Relaxed surfaces of BeCr2O4 (Pnma)

Miller indices refer to the conventional cell with roughly a = 9.8 Å, b = 5.7 Å, c = 4.5 Å. A slab's termination, or an adsorbate's site, needn't be the most stable one. Unless it was free, the lattice is the bulk crystal's, which may come from another functional.

A (121) slab (20 Be, 40 Cr and 80 O atoms), relaxed in r2SCAN+rVV10:
140
Lattice="10.7048 0 0 3.8721 10.0693 0 0 0 26.065" pbc="T T F"
O 4.171 3.655 7.146
O 9.929 1.296 7.447
O 7.275 0.253 7.535
O 4.419 1.128 7.711
O 6.645 7.839 7.95
O 11.746 7.437 7.998
Cr 7.681 9.484 8.046
Cr 5.333 4.496 8.104
O 9.129 8.353 8.118
Be 8.634 0.795 8.167
Be 3.813 2.53 8.221
Be 11.242 6.018 8.317
O 3.918 8.452 8.328
Cr 6.167 1.554 8.367
Cr 11.311 1.736 8.372
Cr 8.142 6.769 8.421
Cr 2.795 6.857 8.432
O 12.489 5.163 8.572
O 7.249 4.978 8.705
O 9.784 5.655 8.744
Be 5.271 7.681 8.694
O 4.657 6.117 8.752
Cr 10.882 8.928 8.858
O 7.967 2.197 9.03
O 2.461 2.414 9.104
Cr 8.886 3.872 9.064
O 5.18 3.021 9.294
O 10.642 3.123 9.509
O 12.565 9.864 9.579
O 6.127 0.386 9.875
O 7.351 9.757 9.869
O 0.595 0.716 9.992
Cr 1.696 4.001 10.102
Cr 3.567 9.029 10.134
Be 7.252 5.342 10.325
O 7.879 6.876 10.315
O 13.423 7.229 10.304
O 5.276 7.912 10.407
O 10.753 7.834 10.597
Be 4.813 0.222 10.704
Cr 7.754 1.131 10.674
Cr 2.395 1.168 10.651
Cr 4.342 6.201 10.697
Cr 9.691 6.189 10.708
Be 10.711 2.071 10.798
O 8.6 4.518 10.839
O 3.399 4.458 11.015
O 5.94 5.132 11.128
O 11.477 5.457 11.101
Be 12.082 7.018 11.1
Cr 5.076 3.322 11.232
Cr 6.968 8.368 11.27
O 4.18 1.591 11.385
O 9.364 1.864 11.561
O 1.35 2.566 11.565
O 6.798 2.502 11.795
O 8.679 9.257 11.97
O 14.177 9.223 12.157
O 6.133 9.939 12.166
O 7.441 0.101 12.347
Cr 8.482 3.383 12.501
Cr 10.404 8.439 12.501
Be 3.404 4.771 12.636
O 4.021 6.325 12.64
O 9.547 6.631 12.608
O 12.097 7.326 12.718
O 6.886 7.27 12.912
Cr 3.877 0.573 13.038
Cr 9.23 0.559 13.035
Cr 5.812 5.609 13.036
Cr 11.167 5.596 13.036
Be 4.802 9.737 12.985
Be 6.822 1.465 13.083
O 4.742 3.94 13.141
O 10.215 3.878 13.348
O 7.604 4.881 13.424
Be 8.218 6.435 13.428
O 2.083 4.573 13.471
Cr 1.206 2.77 13.552
Cr 3.131 7.826 13.551
O 11.017 1.031 13.727
O 5.498 1.26 13.911
O 8.159 1.981 13.896
O 2.925 1.949 14.098
O 4.811 8.703 14.272
O 10.273 8.642 14.489
O 12.967 9.336 14.517
O 7.444 9.614 14.685
Cr 4.641 2.835 14.776
Cr 6.537 7.882 14.822
O 5.689 6.068 14.947
Be 10.246 4.19 14.967
O 10.853 5.751 14.971
O 8.212 6.744 15.049
O 3.031 6.695 15.215
Be 11.613 9.133 15.269
Cr 10.703 0.01 15.404
Be 2.932 0.908 15.365
Cr 1.933 5.028 15.373
Cr 7.286 4.988 15.364
Cr 9.227 10.022 15.424
O 11.578 3.375 15.461
O 6.328 3.294 15.656
Be 4.37 5.864 15.742
O 8.911 3.975 15.769
O 3.743 4.326 15.755
Cr 8.036 2.185 15.915
Cr 9.91 7.215 15.952
O 7.15 0.418 16.08
O 1.626 0.73 16.205
O 4.273 1.453 16.181
O 9.738 1.338 16.487
O 11.666 8.084 16.558
O 6.442 8.193 16.753
Cr 13.422 7.322 16.993
O 9.161 8.795 16.985
O 3.645 8.992 17.043
Cr 11.417 2.274 17.191
O 6.96 5.112 17.308
O 12.543 5.536 17.335
Be 6.356 3.544 17.368
O 4.356 6.219 17.36
O 9.837 6.043 17.473
Cr 3.491 4.411 17.643
Cr 8.817 4.363 17.642
O 7.708 2.768 17.723
Be 11.079 5.182 17.744
Cr 11.016 9.479 17.703
Cr 5.439 9.631 17.717
Be 7.794 8.702 17.843
Be 9.81 0.337 17.895
O 2.457 2.853 17.925
Cr 3.929 1.765 17.997
Cr 6.265 6.734 17.963
O 4.996 3.384 18.136
O 10.565 3.767 18.072
O 3.317 0.05 18.337
O 0.474 0.875 18.517
O 12.397 9.914 18.631
O 7.405 7.597 18.928

A (121) slab (20 Be, 40 Cr and 80 O atoms, net moment 2 μB), relaxed in r2SCAN+rVV10:
140
Lattice="10.7048 0 0 3.8721 10.0693 0 0 0 25.7497" pbc="T T F"
O 4.933 8.814 7.326
O 10.296 8.635 7.38
O 12.964 9.638 7.407
O 7.446 9.555 7.577
O 10.773 5.744 7.815
O 5.687 6.093 7.794
Cr 6.495 7.873 7.807
O 8.14 6.762 7.959
Cr 4.68 2.936 8.1
Be 10.325 4.313 8.145
Be 11.655 9.131 8.077
Cr 3.802 9.826 8.12
O 2.945 6.767 8.181
Cr 9.206 9.927 8.196
Cr 7.269 5.164 8.27
Cr 12.528 5.202 8.281
O 11.577 3.459 8.396
Be 2.973 0.577 8.451
O 3.602 4.403 8.54
Be 4.297 5.999 8.511
O 6.474 3.234 8.551
O 8.891 3.977 8.61
Cr 9.92 7.234 8.681
O 7.11 0.495 8.899
Cr 8.098 2.144 8.918
O 1.568 0.715 9.03
O 4.233 1.355 9.058
O 9.816 1.371 9.299
O 11.64 8.142 9.456
O 6.421 8.06 9.71
O 9.086 8.778 9.713
O 3.558 9.045 9.851
Cr 11.468 2.298 9.952
Cr 13.343 7.315 9.997
Be 6.405 3.626 10.196
O 6.966 5.166 10.166
O 12.493 5.521 10.165
O 4.35 6.185 10.226
O 9.83 6.142 10.438
Cr 3.406 4.489 10.524
Be 7.767 8.565 10.522
Cr 10.72 9.496 10.522
Be 9.802 0.36 10.583
Cr 8.787 4.496 10.557
Cr 5.333 9.505 10.551
O 7.732 2.806 10.695
O 2.488 2.746 10.864
O 5.041 3.422 10.943
O 10.562 3.757 10.947
Be 11.155 5.321 10.948
Cr 4.162 1.624 11.086
Cr 6.048 6.656 11.099
O 7.141 9.957 11.217
O 8.464 0.158 11.396
O 0.423 0.852 11.42
O 5.889 0.811 11.627
O 7.76 7.549 11.803
O 13.264 7.508 12.011
O 5.216 8.208 12.03
O 10.398 8.47 12.191
Cr 7.585 1.676 12.343
Cr 9.49 6.737 12.346
Be 2.489 3.066 12.478
O 3.114 4.616 12.477
O 8.635 4.927 12.463
O 11.178 5.622 12.562
O 5.972 5.559 12.757
Be 3.882 8.019 12.842
Cr 4.902 3.899 12.877
Cr 10.254 3.889 12.882
Cr 6.835 8.937 12.874
Cr 12.19 8.921 12.877
Be 9.79 9.84 12.909
O 3.837 2.231 12.978
O 9.308 2.168 13.196
O 1.17 2.861 13.309
O 6.688 3.17 13.281
Be 7.311 4.719 13.282
Cr 10.997 1.056 13.394
Cr 12.911 6.115 13.395
O 13.979 9.385 13.571
O 7.249 0.28 13.727
O 8.46 9.644 13.725
O 2.017 0.239 13.944
O 3.899 6.981 14.122
O 9.38 6.936 14.322
O 12.05 7.626 14.365
O 6.535 7.903 14.517
Cr 3.733 1.125 14.632
Cr 5.632 6.173 14.638
Be 9.34 2.475 14.813
O 9.942 4.035 14.818
O 4.765 4.363 14.811
O 7.296 5.036 14.897
O 2.085 4.985 15.046
Cr 6.378 3.277 15.231
Cr 11.716 3.306 15.215
Be 10.707 7.425 15.164
Cr 8.34 8.344 15.2
Cr 13.66 8.366 15.244
Be 5.892 9.285 15.224
O 10.673 1.655 15.307
O 5.424 1.588 15.515
Be 3.403 4.146 15.55
O 8.008 2.274 15.607
O 2.826 2.611 15.586
Cr 7.137 0.483 15.742
Cr 9.026 5.509 15.794
O 10.114 8.805 15.897
O 7.241 9.788 16.026
O 4.586 9.066 16.056
O 12.711 9.711 16.297
O 10.698 6.41 16.444
O 5.584 6.52 16.633
O 8.237 7.081 16.74
Cr 12.415 5.628 16.822
O 13.395 7.277 16.871
Cr 10.549 0.564 17.05
O 6.108 3.366 17.219
O 11.612 3.806 17.165
O 3.358 4.513 17.185
Be 5.489 1.796 17.252
O 8.913 4.346 17.341
Be 6.827 7.272 17.292
Cr 2.548 2.619 17.481
Cr 7.935 2.62 17.49
O 6.86 1.034 17.558
Be 10.161 3.482 17.598
Cr 5.135 4.955 17.599
Cr 4.455 7.927 17.592
Cr 9.875 8.044 17.631
Be 12.71 8.724 17.672
O 1.623 1.041 17.762
O 9.687 2.055 17.926
Cr 7.132 10.013 17.928
O 4.105 1.688 17.974
O 6.214 8.315 18.215
O 11.403 8.218 18.362
O 8.757 9.089 18.368
O 14.075 9.228 18.363

A (121) slab (32 Be, 64 Cr and 128 O atoms), relaxed in r2SCAN+rVV10 with the first 80 atoms held:
224
Lattice="10.7048 0 0 3.8721 10.0693 0 0 0 33.0414" pbc="T T F"
Be 6.82 1.491 13.085
O 4.745 3.933 13.145
O 10.218 3.879 13.356
O 7.606 4.892 13.42
Be 8.213 6.445 13.411
O 2.074 4.563 13.46
Cr 1.205 2.769 13.553
Cr 3.113 7.8 13.57
O 11.022 1.021 13.706
O 5.49 1.294 13.892
O 8.161 1.998 13.904
O 2.93 1.949 14.116
O 4.801 8.692 14.274
O 10.295 8.64 14.473
O 12.967 9.341 14.509
O 7.43 9.616 14.689
Cr 4.622 2.843 14.803
Cr 6.529 7.873 14.82
O 5.678 6.072 14.941
Be 10.236 4.193 14.979
O 10.846 5.746 14.974
O 8.217 6.757 15.033
O 3.006 6.711 15.233
Be 11.63 9.148 15.305
Cr 0.002 0.005 15.362
Be 2.948 0.921 15.411
Cr 1.938 5.04 15.362
Cr 7.291 5.028 15.359
Cr 9.227 10.062 15.359
O 11.578 3.364 15.471
O 6.346 3.31 15.682
O 3.734 4.322 15.746
Be 4.341 5.876 15.736
O 8.906 3.994 15.785
Cr 8.038 2.2 15.878
Cr 9.945 7.23 15.895
O 7.15 0.452 16.031
O 1.618 0.725 16.217
O 4.289 1.429 16.229
O 9.762 1.38 16.442
O 11.634 8.122 16.6
O 6.423 8.071 16.799
O 9.095 8.772 16.835
O 3.558 9.046 17.014
Cr 11.454 2.273 17.128
Cr 13.362 7.304 17.146
Be 6.364 3.624 17.304
O 6.974 5.176 17.299
O 12.511 5.503 17.267
O 4.345 6.188 17.358
O 9.839 6.141 17.559
Be 7.758 8.578 17.63
Be 9.781 0.352 17.736
Cr 3.419 4.458 17.684
Cr 8.771 4.471 17.688
Cr 5.354 9.493 17.685
Cr 10.707 9.505 17.687
O 7.705 2.795 17.796
O 2.474 2.74 18.007
O 5.034 3.425 18.111
O 10.567 3.753 18.071
Be 11.174 5.307 18.062
Cr 4.166 1.631 18.204
Cr 6.073 6.661 18.221
O 7.15 9.952 18.356
O 8.451 0.156 18.543
O 0.417 0.86 18.555
O 5.89 0.811 18.767
O 7.762 7.553 18.925
O 13.255 7.502 19.124
O 5.223 8.203 19.16
O 10.391 8.477 19.34
Cr 7.582 1.704 19.454
Cr 9.489 6.735 19.471
Be 2.492 3.054 19.63
O 3.102 4.607 19.625
O 8.639 4.934 19.592
O 11.178 5.618 19.684
O 5.967 5.572 19.884
Be 3.886 8.009 19.956
O 4.167 3.657 7.148
O 9.927 1.297 7.447
O 7.272 0.256 7.535
O 4.417 1.129 7.711
O 11.744 7.439 7.996
O 6.641 7.841 7.951
Cr 7.678 9.485 8.046
Cr 5.33 4.497 8.105
O 9.126 8.355 8.117
Be 8.631 0.797 8.167
Be 3.811 2.531 8.222
Be 11.24 6.02 8.314
O 3.915 8.453 8.329
Cr 6.165 1.556 8.368
Cr 11.308 1.736 8.372
Cr 8.139 6.771 8.42
Cr 2.794 6.858 8.431
O 12.486 5.164 8.572
O 7.247 4.98 8.705
O 9.782 5.656 8.74
Be 5.267 7.682 8.696
O 4.655 6.118 8.754
Cr 10.88 8.93 8.857
O 7.965 2.2 9.03
O 2.458 2.413 9.104
Cr 8.884 3.874 9.062
O 5.177 3.022 9.294
O 10.64 3.124 9.509
O 12.561 9.867 9.58
O 6.125 0.389 9.877
O 7.35 9.76 9.869
O 0.591 0.717 9.995
Cr 1.694 4.002 10.101
Cr 3.561 9.029 10.135
Be 7.248 5.344 10.324
O 7.876 6.878 10.314
O 13.42 7.228 10.303
O 5.272 7.913 10.409
O 10.753 7.836 10.591
Be 4.81 0.225 10.708
Cr 7.751 1.136 10.674
Cr 2.392 1.169 10.651
Cr 4.338 6.2 10.7
Cr 9.689 6.194 10.702
Be 10.709 2.072 10.799
O 8.6 4.522 10.837
O 3.398 4.454 11.014
O 5.937 5.132 11.128
O 11.472 5.456 11.098
Be 12.079 7.016 11.097
Cr 5.074 3.323 11.234
Cr 6.965 8.371 11.269
O 4.174 1.592 11.387
O 9.361 1.87 11.563
O 1.347 2.567 11.566
O 6.805 2.515 11.795
O 8.676 9.261 11.974
O 14.164 9.216 12.157
O 6.129 9.937 12.164
O 7.436 0.115 12.351
Cr 8.487 3.396 12.498
Cr 10.407 8.444 12.496
Be 3.401 4.763 12.64
O 4.013 6.316 12.642
O 9.546 6.637 12.601
O 12.091 7.321 12.714
O 6.876 7.276 12.912
Cr 3.865 0.579 13.043
Cr 9.228 0.555 13.029
Cr 5.804 5.606 13.038
Cr 11.163 5.595 13.033
Be 4.795 9.72 12.972
Cr 4.904 3.905 20.012
Cr 10.251 3.893 20.012
Cr 6.844 8.931 20.008
Cr 12.186 8.931 20.015
O 3.835 2.229 20.116
Be 9.784 9.848 20.07
O 9.305 2.177 20.326
O 6.695 3.185 20.398
Be 7.304 4.738 20.4
Cr 10.991 1.062 20.532
O 1.167 2.862 20.453
Cr 12.914 6.108 20.529
O 13.976 9.382 20.696
O 7.252 0.284 20.872
O 8.457 9.627 20.887
O 2.012 0.239 21.068
O 3.888 6.987 21.246
O 9.358 6.936 21.46
O 12.051 7.627 21.489
O 6.533 7.906 21.657
Cr 3.726 1.127 21.753
Cr 5.622 6.176 21.794
Be 9.33 2.487 21.944
O 9.94 4.047 21.947
O 4.774 4.363 21.923
O 7.296 5.042 22.025
O 2.113 4.986 22.192
Be 10.698 7.427 22.241
Cr 6.372 3.284 22.337
Be 5.889 9.269 22.335
O 10.661 1.668 22.441
Cr 11.722 3.319 22.353
Cr 8.313 8.316 22.398
Cr 13.659 8.368 22.377
O 5.414 1.589 22.63
O 7.997 2.271 22.745
O 2.828 2.619 22.731
Be 3.456 4.157 22.718
Cr 7.123 0.48 22.888
Cr 8.994 5.51 22.926
O 10.108 8.782 23.052
O 4.583 9.091 23.176
O 7.229 9.814 23.155
O 10.75 6.378 23.531
O 12.696 9.699 23.459
O 5.528 6.487 23.727
Cr 12.505 5.616 23.97
O 8.246 7.091 23.958
O 13.434 7.284 24.017
Cr 10.501 0.567 24.167
Be 5.441 1.837 24.342
O 6.044 3.405 24.282
O 11.628 3.83 24.314
O 3.44 4.512 24.336
O 8.922 4.337 24.447
Cr 2.577 2.704 24.619
Cr 7.901 2.657 24.618
O 6.793 1.062 24.697
Be 10.163 3.476 24.721
Cr 10.101 7.774 24.676
Cr 4.524 7.924 24.69
Be 6.879 6.996 24.816
O 1.542 1.146 24.9
Cr 5.351 5.028 24.937
Be 12.767 8.699 24.868
Cr 3.013 0.057 24.971
O 9.649 2.06 25.048
O 4.081 1.676 25.11
O 6.273 8.412 25.311
O 14.136 9.236 25.491
O 11.482 8.207 25.604
O 6.492 5.89 25.901

A (121) slab (32 Be, 64 Cr and 128 O atoms, net moment 2 μB), relaxed in r2SCAN+rVV10 with the first 80 atoms held:
224
Lattice="10.7048 0 0 3.8721 10.0693 0 0 0 32.7261" pbc="T T F"
Be 9.781 9.852 12.927
O 3.833 2.226 12.987
O 9.307 2.171 13.199
O 1.162 2.856 13.302
O 6.695 3.184 13.263
Be 7.302 4.738 13.253
Cr 10.998 1.062 13.395
Cr 12.906 6.092 13.412
O 13.983 9.383 13.548
O 7.25 0.291 13.746
O 8.451 9.656 13.734
O 2.018 0.242 13.959
O 3.89 6.984 14.116
O 9.383 6.932 14.315
O 12.055 7.633 14.352
O 6.519 7.908 14.531
Cr 3.71 1.135 14.645
Cr 5.617 6.165 14.663
Be 9.325 2.485 14.821
O 9.935 4.038 14.816
O 4.767 4.364 14.784
O 7.306 5.049 14.875
O 2.095 5.003 15.076
Be 10.718 7.44 15.147
Cr 6.379 3.32 15.201
Cr 11.731 3.332 15.204
Cr 8.315 8.354 15.201
Cr 13.668 8.367 15.204
O 10.666 1.656 15.313
Be 5.908 9.283 15.253
O 5.435 1.602 15.524
O 7.995 2.286 15.628
O 2.822 2.615 15.588
Be 3.43 4.169 15.579
Cr 7.126 0.492 15.72
Cr 9.034 5.523 15.738
O 10.111 8.814 15.873
O 4.578 9.087 16.06
O 7.25 9.791 16.072
O 12.723 9.742 16.284
O 10.722 6.415 16.442
O 5.511 6.363 16.641
O 8.183 7.064 16.677
O 13.351 7.339 16.857
Cr 10.543 0.566 16.971
Cr 12.45 5.596 16.988
Be 5.453 1.916 17.147
O 6.063 3.469 17.142
O 11.6 3.795 17.109
O 3.434 4.48 17.201
O 8.927 4.434 17.401
Cr 2.507 2.751 17.527
Cr 7.859 2.763 17.53
Be 6.846 6.871 17.473
Cr 4.443 7.785 17.527
Cr 9.796 7.798 17.53
O 6.794 1.087 17.638
Be 12.741 8.714 17.578
O 1.562 1.033 17.85
O 9.655 2.045 17.914
Be 10.262 3.599 17.904
O 4.123 1.717 17.953
Cr 7.126 9.992 18.046
Cr 5.162 4.954 18.063
O 6.239 8.245 18.199
O 11.411 8.518 18.385
O 14.082 9.222 18.397
O 8.851 9.172 18.61
O 6.85 5.845 18.767
O 12.344 5.794 18.966
O 4.311 6.495 19.003
O 9.479 6.77 19.182
Cr 8.578 5.027 19.314
Cr 10.543 10.066 19.296
O 7.728 3.226 19.435
Be 1.581 1.347 19.472
O 2.191 2.899 19.467
O 10.267 3.911 19.526
O 5.055 3.864 19.726
Be 2.974 6.301 19.798
O 4.93 8.817 7.328
O 10.294 8.639 7.382
O 12.96 9.642 7.411
O 7.443 9.558 7.577
O 10.77 5.747 7.814
O 5.685 6.096 7.794
Cr 6.493 7.876 7.807
O 8.137 6.764 7.959
Cr 4.677 2.935 8.104
Be 10.324 4.315 8.142
Be 11.651 9.134 8.082
Cr 3.799 9.828 8.122
O 2.942 6.769 8.18
Cr 9.202 9.929 8.2
Cr 7.267 5.166 8.267
Cr 12.526 5.204 8.279
O 11.575 3.461 8.395
Be 2.971 0.579 8.452
O 6.472 3.234 8.547
O 3.599 4.405 8.537
Be 4.294 6 8.51
O 8.889 3.978 8.604
Cr 9.918 7.237 8.682
O 7.105 0.497 8.905
Cr 8.097 2.144 8.915
O 1.565 0.717 9.031
O 4.23 1.355 9.062
O 9.814 1.373 9.301
O 11.636 8.145 9.46
O 6.419 8.065 9.71
O 9.083 8.781 9.717
O 3.554 9.048 9.854
Cr 11.467 2.3 9.951
Cr 13.339 7.316 9.997
Be 6.402 3.626 10.193
O 6.964 5.167 10.162
O 12.49 5.522 10.163
O 4.346 6.185 10.225
O 9.83 6.145 10.435
Cr 3.402 4.488 10.522
Cr 8.786 4.499 10.549
Be 7.764 8.568 10.527
Cr 10.715 9.501 10.528
Be 9.8 0.363 10.585
Cr 5.331 9.507 10.553
O 7.731 2.807 10.692
O 2.487 2.744 10.865
O 5.036 3.419 10.935
O 10.559 3.759 10.944
Be 11.154 5.321 10.948
Cr 4.159 1.623 11.092
Cr 6.045 6.657 11.097
O 7.137 9.957 11.225
O 8.46 0.164 11.398
O 0.422 0.856 11.422
O 5.889 0.816 11.64
O 7.757 7.551 11.807
O 13.252 7.505 12.009
O 5.214 8.208 12.027
O 10.391 8.479 12.202
Cr 7.586 1.686 12.341
Cr 9.49 6.74 12.34
Be 2.487 3.061 12.482
O 3.108 4.61 12.474
O 8.635 4.934 12.451
O 11.174 5.618 12.563
O 5.963 5.566 12.75
Be 3.877 8.009 12.825
Cr 4.896 3.902 12.871
Cr 10.25 3.889 12.878
Cr 6.828 8.936 12.884
Cr 12.189 8.92 12.869
Cr 5.928 7.229 19.848
Cr 3.99 2.193 19.862
Cr 9.341 2.183 19.853
Cr 11.274 7.22 19.86
Be 8.879 8.145 19.902
O 2.924 0.522 19.964
O 8.396 0.466 20.165
Be 6.398 3.022 20.25
O 10.959 1.15 20.289
O 5.777 1.474 20.257
Cr 11.993 4.402 20.37
Cr 13.954 9.419 20.374
O 13.069 7.671 20.533
O 7.547 7.941 20.706
O 10.214 8.65 20.705
O 4.976 8.601 20.918
O 2.981 5.271 21.085
O 8.466 5.228 21.29
O 11.136 5.917 21.336
O 5.622 6.196 21.492
Cr 4.718 4.469 21.61
Cr 6.69 9.49 21.611
Be 8.424 0.771 21.783
O 9.028 2.33 21.789
O 3.852 2.662 21.796
O 6.381 3.335 21.869
O 11.873 3.28 22.022
Be 9.792 5.718 22.136
Cr 5.465 1.575 22.206
Cr 10.8 1.6 22.192
Cr 7.426 6.637 22.174
Cr 12.747 6.657 22.212
Be 4.979 7.578 22.197
O 13.627 10.018 22.281
Be 2.488 2.441 22.528
O 8.383 9.954 22.491
O 7.094 0.57 22.581
O 1.91 0.907 22.565
Cr 10.096 8.848 22.715
Cr 8.111 3.803 22.766
O 9.201 7.098 22.869
O 3.671 7.359 23.027
O 6.327 8.079 23.002
O 11.799 8.003 23.266
O 9.783 4.704 23.415
O 4.67 4.814 23.607
O 7.324 5.374 23.714
Cr 11.499 3.924 23.798
O 12.482 5.57 23.839
Cr 13.507 8.927 24.023
O 10.697 2.101 24.142
Be 4.576 0.09 24.227
O 5.196 1.661 24.196
O 2.441 2.809 24.163
O 7.999 2.639 24.312
Be 5.913 5.565 24.266
Cr 1.633 0.913 24.459
Cr 7.022 0.914 24.465
O 9.819 9.397 24.533
Be 9.246 1.776 24.573
Cr 4.221 3.249 24.573
Cr 3.542 6.22 24.565
Cr 8.961 6.337 24.603
Be 11.797 7.017 24.641
O 4.581 9.403 24.736
O 8.774 0.348 24.9
Cr 6.218 8.306 24.904
O 7.063 10.051 24.949
O 5.3 6.608 25.189
O 10.491 6.508 25.332
O 7.844 7.382 25.342
O 13.16 7.521 25.335
